Relaxed surfaces of ScCo3B (Pm-3m)

Miller indices refer to the conventional cell with roughly a = 3.8 Å. A slab's termination, or an adsorbate's site, needn't be the most stable one. Unless it was free, the lattice is the bulk crystal's, which may come from another functional.

A (111) slab (8 B, 24 Co and 8 Sc atoms, net moment 12.5 μB), relaxed in RPBE:
40
Lattice="5.4998 0 0 0 9.5259 0 0 0 23.8811" pbc="T T F"
B 0 0.016 7.541
Sc 2.75 1.487 8.449
Sc 0 6.333 8.563
Co 0 1.506 8.686
Co 1.575 4 8.679
Co 3.924 4 8.679
Co 2.75 6.159 8.685
Co 1.28 8.751 8.697
Co 4.219 8.751 8.697
B 0 3.274 9.541
B 2.75 7.85 9.618
Co 1.39 2.388 10.707
Co 4.11 2.388 10.707
Co 2.75 9.517 10.727
Co 0 4.8 10.797
Co 1.343 7.125 10.798
Co 4.156 7.125 10.798
Sc 0 0.003 10.88
Sc 2.75 4.781 10.939
B 2.75 1.589 11.87
B 0 6.349 12.012
Sc 0 3.157 12.942
Sc 2.75 7.936 13.001
Co 1.406 0.813 13.083
Co 4.093 0.813 13.083
Co 2.75 3.138 13.084
Co 1.36 5.55 13.174
Co 4.14 5.55 13.174
Co 0 7.947 13.154
B 0 0.088 14.263
B 2.75 4.665 14.34
Co 0 1.78 15.196
Co 1.174 3.938 15.202
Co 4.325 3.938 15.202
Co 2.75 6.433 15.195
Co 1.469 8.713 15.184
Co 4.03 8.713 15.184
Sc 2.75 1.605 15.318
Sc 0 6.451 15.432
B 2.75 7.922 16.34

A (111) slab with N added as an adsorbate (8 B, 24 Co, 1 N and 8 Sc atoms, net moment 13.6 μB), relaxed in RPBE with the first 21 atoms held:
41
Lattice="5.4998 0 0 0 9.5259 0 0 0 23.8811" pbc="T T F"
B 0 0.016 6.291
Sc 2.75 1.487 7.199
Sc 0 6.333 7.313
Co 0 1.506 7.436
Co 1.575 4 7.429
Co 3.924 4 7.429
Co 2.75 6.159 7.435
Co 1.28 8.751 7.447
Co 4.219 8.751 7.447
B 0 3.274 8.291
B 2.75 7.85 8.368
Co 1.39 2.388 9.457
Co 4.11 2.388 9.457
Co 0 4.8 9.547
Co 1.343 7.125 9.548
Co 4.156 7.125 9.548
Co 2.75 9.517 9.477
Sc 0 0.003 9.63
Sc 2.75 4.781 9.689
B 2.75 1.589 10.62
B 0 6.349 10.762
Sc 5.497 3.153 11.69
Sc 2.75 7.939 11.741
Co 1.416 0.805 11.828
Co 4.089 0.805 11.824
Co 2.748 3.139 11.845
Co 1.355 5.551 11.927
Co 4.132 5.567 11.926
Co 5.488 7.935 11.9
B 0.003 0.083 12.991
B 2.764 4.692 13.087
Co 1.433 8.71 13.934
Co 4.046 8.722 13.931
Co 5.494 1.768 13.95
Co 1.193 3.928 13.95
Co 4.327 3.917 13.957
Co 2.708 6.419 13.958
Sc 2.76 1.552 14.07
Sc 5.477 6.474 14.378
B 2.859 8.017 15.273
N 1.648 7.343 15.361
